Relaxed structures: amorphous Zr35Hf34Y31 oxide

A learned potential made each cell by melting and quenching, and DFT then relaxed it at 0 K.

A cell of the glass, with its volume free (Hf12O63Y10Zr12), relaxed in r2SCAN+rVV10:
97
Lattice="10.9358 0 0 0 10.9358 0 0 0 10.9358" pbc="T T T"
O 5.636 7.245 0.042
O 7.69 5.38 0.225
Y 8.636 3.355 0.283
Y 0.292 6.925 0.556
O 7.464 1.533 0.667
O 4.883 1.903 0.784
O 10.729 2.256 0.772
O 2.664 10.547 0.787
O 8.217 8.199 0.941
Hf 3.638 3.429 0.952
O 10.102 5.079 0.989
O 0.076 9.159 1.138
Zr 0.562 0.195 1.274
O 3.241 7.698 1.259
O 5.674 10.002 1.415
Zr 8.266 6.083 1.959
Hf 3.818 9.468 2.047
O 9.538 0.136 2.062
Zr 6.352 0.949 2.09
O 1.615 5.831 2.073
Y 0.526 3.88 2.25
Hf 9.317 9.089 2.384
O 2.473 2.667 2.452
O 4.198 4.696 2.452
O 8.013 4.109 2.611
O 6.364 6.413 2.621
O 9.989 7.199 2.596
Zr 3.265 6.431 2.983
O 0.925 0.685 3.308
O 5.549 2.176 3.483
O 2.042 8.435 3.457
O 10.003 2.778 3.607
Y 6.04 4.337 3.62
O 3.784 10.667 3.631
O 4.554 8.144 3.664
O 7.641 8.896 3.699
O 7.697 0.704 3.932
Hf 9.87 0.889 3.937
Zr 2.756 1.478 4.129
O 10.895 5.074 4.237
O 10.067 9.493 4.291
O 8.113 6.061 4.383
Hf 6.433 7.411 4.372
Y 0.299 7.301 4.479
Hf 9.037 4.282 4.6
O 2.498 6.135 4.882
O 5.305 5.807 5.101
Hf 2.989 9.167 5.061
Hf 6.377 1.523 5.44
O 7.306 3.376 5.368
O 1.901 2.62 5.528
Hf 8.335 9.723 5.551
O 2.265 0.003 5.695
O 4.386 1.66 5.662
O 9.565 0.55 5.905
O 1.328 8.501 6.132
O 6.556 10.541 6.121
Y 0.913 4.464 6.189
O 7.284 8.016 6.227
O 9.759 3.716 6.415
O 4.211 8.218 6.4
Hf 3.88 6.118 6.458
O 10.439 6.548 6.61
Y 0.426 10.491 6.855
O 3.672 4.145 7.013
O 9.532 9.073 7.101
Zr 3.178 2.054 7.254
O 6.788 1.902 7.434
O 2.035 5.972 7.445
Zr 8.174 3.356 7.695
Zr 8.681 7.216 7.692
O 7.775 5.357 7.78
Y 5.608 9.389 7.766
Zr 0.796 7.431 8.028
O 1.571 1.059 8.139
O 1.33 3.58 8.211
O 4.139 0.333 8.253
O 4.394 6.276 8.486
O 1.393 9.29 8.626
O 7.116 7.85 8.94
Hf 2.896 4.622 8.992
O 3.885 2.774 9.134
O 9.603 2.838 9.161
O 10.12 7.187 9.233
O 7.034 3.441 9.519
O 6.552 10.434 9.516
Zr 2.61 10.563 9.507
Y 5.844 1.595 9.567
Y 6.353 5.567 9.56
O 4.039 9.011 9.6
Zr 0.545 2.381 9.694
O 1.849 6.541 9.864
O 0.781 0.428 10.246
Hf 3.756 7.191 10.334
O 4.165 5.034 10.652
Zr 6.717 8.86 10.747
O 1.921 3.606 10.763

A cell of the glass, with its volume free (Hf12O65Y10Zr13), relaxed in r2SCAN+rVV10:
100
Lattice="10.7411 0 0 0 10.7411 0 0 0 10.7411" pbc="T T T"
O 1.665 8.66 0.142
O 3.703 5.782 0.172
O 6.581 5.042 0.254
O 3.669 3.034 0.371
O 7.657 1.796 0.831
O 9.05 4.575 0.838
O 6.747 7.552 0.77
Hf 9.787 2.456 0.938
O 0.835 3.693 0.992
Hf 1.19 10.469 1.011
Zr 5.705 3.234 1.064
Hf 2.745 7.253 1.111
Y 4.643 10.152 1.161
O 9.373 7.137 1.543
O 8.451 9.799 1.527
Hf 0 5.529 1.674
Hf 7.503 6.043 1.924
O 5.455 1.485 2.11
Y 2.392 2.496 2.124
O 2.789 0.194 2.215
O 0.426 1.303 2.182
O 1.657 6.29 2.538
O 3.867 8.33 2.494
O 0.608 9.18 2.495
Zr 7.536 0.685 2.576
O 6.96 4.115 2.651
O 9.065 2.32 2.919
O 4.153 3.66 3.021
O 5.68 6.356 2.979
Hf 9.43 8.757 3.031
O 6.087 9.918 2.962
O 9.745 4.975 3.421
O 7.719 7.587 3.514
Y 2.427 9.25 3.865
Zr 5.868 8.229 3.986
O 8.959 10.53 3.973
O 1.733 2.609 4.131
Zr 4.666 5.173 4.23
Zr 0.076 1.556 4.306
O 6.969 1.591 4.442
Y 4.836 1.869 4.382
Zr 8.036 3.615 4.36
O 10.06 7.92 4.731
O 3.708 0.102 4.777
O 4.462 7.173 5.118
O 0.804 10.493 5.059
O 5.977 3.954 5.163
Zr 10.378 5.833 5.217
O 9.293 2.354 5.471
O 1.448 6.932 5.468
O 8.415 5.247 5.661
Y 8.094 0.252 6.009
O 3.581 4.971 6.004
O 2.532 9.002 6.107
O 6.563 8.981 6.082
O 0.552 4.387 6.184
Zr 2.486 0.436 6.388
Zr 0.42 8.672 6.356
O 1.077 1.912 6.498
O 3.803 2.2 6.564
Zr 3.023 6.929 6.705
Hf 2.302 3.636 6.978
O 10.063 6.895 7.071
O 9.348 9.385 7.082
Y 7.876 7.252 7.169
Y 5.712 3.861 7.388
O 6.468 0.781 7.465
Y 10.036 3.007 7.548
O 9.078 1.083 7.82
O 1.164 10.304 7.938
O 3.781 10.596 7.941
O 7.721 3.324 7.958
O 4.256 7.998 8.05
Hf 5.656 9.728 7.965
O 1.514 7.845 8.112
O 1.969 5.486 8.17
O 6.569 5.687 8.19
O 3.904 3.986 8.567
O 1.71 2.838 8.832
O 10.08 4.776 8.829
Hf 10.097 10.449 8.83
O 6.836 8.382 8.881
Hf 0.021 6.657 8.983
Zr 2.729 9.175 9.125
Hf 7.44 1.455 9.283
Y 3.935 1.72 9.266
O 8.656 6.659 9.485
Hf 8.169 4.638 9.563
O 10.152 8.598 9.688
O 8.229 10.388 9.723
O 5.602 0.092 9.84
O 9.073 2.699 9.811
O 5.933 2.769 9.775
Y 5.451 6.752 9.842
Zr 2.345 4.456 9.951
O 2.76 0.177 10.395
O 10.643 0.744 10.539
O 4.112 8.422 10.563
Zr 8.262 8.54 10.553
O 1.073 6.1 10.685

A cell of the glass, with its volume free (Hf12O66Y12Zr12), relaxed in r2SCAN+rVV10:
102
Lattice="10.8452 0 0 0 10.8452 0 0 0 10.8452" pbc="T T T"
O 3.421 0.936 0.001
Y 0.118 2.777 0.049
O 4.687 3.92 0.002
O 2.04 4.008 0.037
O 10.759 9.294 0.031
O 7.18 9.779 0.022
Hf 9.06 10.525 0.052
O 7.23 4.429 0.206
Zr 5.608 5.991 0.162
O 1.599 7.328 0.16
Zr 6.279 2.549 0.517
O 5.334 8.025 0.584
O 10.828 0.77 0.739
O 3.578 6.065 0.837
O 9.824 4.453 0.953
Hf 3.371 8.222 1.08
O 5.7 0.659 1.346
Zr 0.055 6.239 1.276
O 2.118 10.022 1.408
Hf 3.305 4.185 1.841
O 9.038 6.694 1.903
Zr 6.706 9.727 2.05
O 8.837 9.881 2.042
Zr 3.472 0.796 2.132
O 6.073 5.661 2.09
O 4.647 2.681 2.21
O 2.082 2.533 2.317
O 7.227 2.869 2.334
Zr 8.1 4.778 2.284
O 4.418 9.623 2.367
O 1.277 5.318 2.609
Y 0.215 10.343 2.663
O 0.196 7.956 2.776
O 3.045 7.634 3.085
O 7.101 8.191 3.254
O 10.327 1.442 3.638
O 9.403 4.104 3.627
O 3.824 4.875 3.722
Zr 9.037 7.797 3.686
O 7.047 0.19 3.813
Zr 6.008 1.989 3.75
Y 0.523 3.41 3.905
O 2.134 10.778 3.88
O 4.385 0.707 4.09
O 7.757 5.899 4.085
Y 5.681 6.551 4.122
Hf 1.395 6.954 4.126
Hf 3.537 9.275 4.27
O 9.676 9.755 4.624
Hf 8.81 0.872 4.7
O 5.283 8.54 4.922
O 7.545 2.52 5.007
O 10.318 6.74 5.024
O 4.916 2.926 5.328
O 1.695 5.444 5.423
O 2.082 2.843 5.512
O 2.097 8.268 5.467
Hf 3.435 4.414 5.644
Hf 2.871 0.981 5.692
Y 8.396 4.515 5.679
O 10.497 3.983 6.076
O 4.389 6.127 6.13
O 3.828 10.069 6.228
Zr 6.073 9.664 6.407
O 1.177 0.508 6.504
O 6.931 6.45 6.497
O 9.44 1.2 6.582
O 7.969 9.083 6.708
O 6.608 0.705 6.877
Zr 0.318 5.812 6.942
Y 10.384 9.96 6.885
Hf 5.531 2.365 7.188
Y 0.491 2.466 7.39
O 3.701 1.486 7.523
O 10.235 7.819 7.463
O 6.947 3.781 7.6
O 9.178 5.596 7.563
O 4.262 3.971 7.656
Zr 5.57 5.569 7.738
Y 3.126 8.529 7.745
Hf 8.197 7.422 7.828
O 5.405 9.024 8.14
O 1.587 4.393 8.153
O 1.652 6.95 8.214
Y 8.212 1.581 8.48
O 1.194 9.535 8.557
O 9.333 10.597 8.882
O 9.763 3.074 9
O 4.16 6.326 9.109
O 6.835 6.282 9.197
O 5.782 1.761 9.33
O 1.337 1.62 9.361
Y 3.342 2.638 9.425
Hf 0.096 7.923 9.434
Y 8.82 5.017 9.676
Hf 2.301 5.711 9.744
O 8.981 7.517 9.695
O 0.079 5.848 9.982
O 3.304 9.257 10.018
Y 5.253 10.338 10.001
Zr 1.579 10.622 10.304
O 8.154 1.556 10.74

A cell of the glass, with its volume free (Hf12O63Y10Zr12), relaxed in r2SCAN+rVV10:
97
Lattice="10.7962 0 0 0 10.7962 0 0 0 10.7962" pbc="T T T"
O 7.912 0.591 0.206
Y 7.45 9.14 0.367
O 9.541 2.915 0.506
Hf 2.717 4.43 0.603
Y 1.987 0.381 0.791
Hf 6.063 6.059 0.768
Hf 0.148 7.231 0.815
O 9.702 5.781 0.862
O 9.657 8.963 0.946
Y 7.181 2.649 1.029
O 2.548 9.101 1.116
O 1.845 6.169 1.186
O 5.435 9.871 1.268
O 4.466 7.137 1.374
O 10.686 0.646 1.544
O 1.498 3.222 1.738
O 7.328 7.329 1.651
O 6.875 4.692 2.089
O 3.284 1.173 2.331
O 3.832 4.146 2.346
Hf 10.434 2.731 2.387
O 6.07 1.77 2.697
O 8.573 2.145 2.731
Y 2.799 7.592 2.76
O 0.339 7.899 2.81
Zr 9.965 9.729 2.788
Zr 4.866 0.103 2.927
Y 8.681 6.138 3.097
Hf 2.674 2.889 3.493
O 9.941 4.325 3.467
O 8.162 10.485 3.554
O 3.941 9.286 3.731
Y 5.525 4.749 3.778
O 0.796 1.901 3.92
O 9.032 8.273 4.125
Hf 7.566 1.587 4.29
O 1.625 4.461 4.369
O 4.286 6.481 4.368
O 0.401 9.991 4.463
O 7.358 5.579 4.794
O 5.822 0.457 4.878
O 1.968 7.323 4.941
O 3.219 1.461 4.979
O 6.427 3.111 5.014
O 3.98 3.825 5.138
O 10.151 6.163 5.287
Hf 0.071 7.975 5.283
Hf 10.666 4.243 5.395
Zr 7.812 9.468 5.376
Hf 1.418 0.643 5.536
O 8.997 2.786 5.508
Hf 2.914 5.54 5.544
Y 4.076 8.458 5.678
Zr 4.908 2.062 6.06
O 6.217 8.611 6.176
O 8.12 0.519 6.261
Zr 7.628 4.362 6.358
O 2.633 9.941 6.354
O 0.687 2.541 6.458
O 9.095 8.59 6.692
O 1.418 5.047 6.979
O 0.211 0.043 7.093
O 3.554 6.628 7.149
Zr 9.683 1.705 7.294
O 0.825 8.14 7.302
O 6.461 2.978 7.434
O 9.445 4.397 7.367
O 5.004 0.778 7.595
O 6.586 5.59 7.656
O 2.405 1.257 7.907
O 3.899 3.355 7.986
Zr 1.731 3.261 8.23
Y 6.708 7.763 8.156
Zr 2.043 10.057 8.292
Hf 1.872 6.671 8.379
Zr 9.987 8.893 8.531
Y 6.955 0.757 8.659
O 9.039 10.709 8.709
O 8.536 2.318 8.929
Zr 5.689 4.239 8.913
O 0.121 2.379 9.048
O 2.953 8.27 9.094
Hf 4.017 1.578 9.217
O 8.446 8.004 9.379
O 6.08 9.641 9.381
O 1.69 4.941 9.536
O 0.312 7.366 9.604
Y 9.393 4.418 9.72
O 0.569 10.326 9.753
O 3.399 10.618 9.925
O 5.75 2.262 9.972
O 5.719 7.269 9.99
O 7.23 4.644 10.232
O 2.625 2.558 10.296
Zr 9.766 1.015 10.351
O 4.52 4.818 10.502
Zr 4.285 8.721 10.71
